Relaxed crystal structures

NdTeF (P4/nmm), relaxed in r2SCAN:
{"group": "P4/nmm", "origin": 2, "cell": {"a": 4.218, "c": 7.574}, "sites": [["Nd", "2c", 0.25, 0.25, 0.1961], ["Te", "2c", 0.25, 0.25, 0.6452], ["F", "2a", 0.75, 0.25, 0]]}
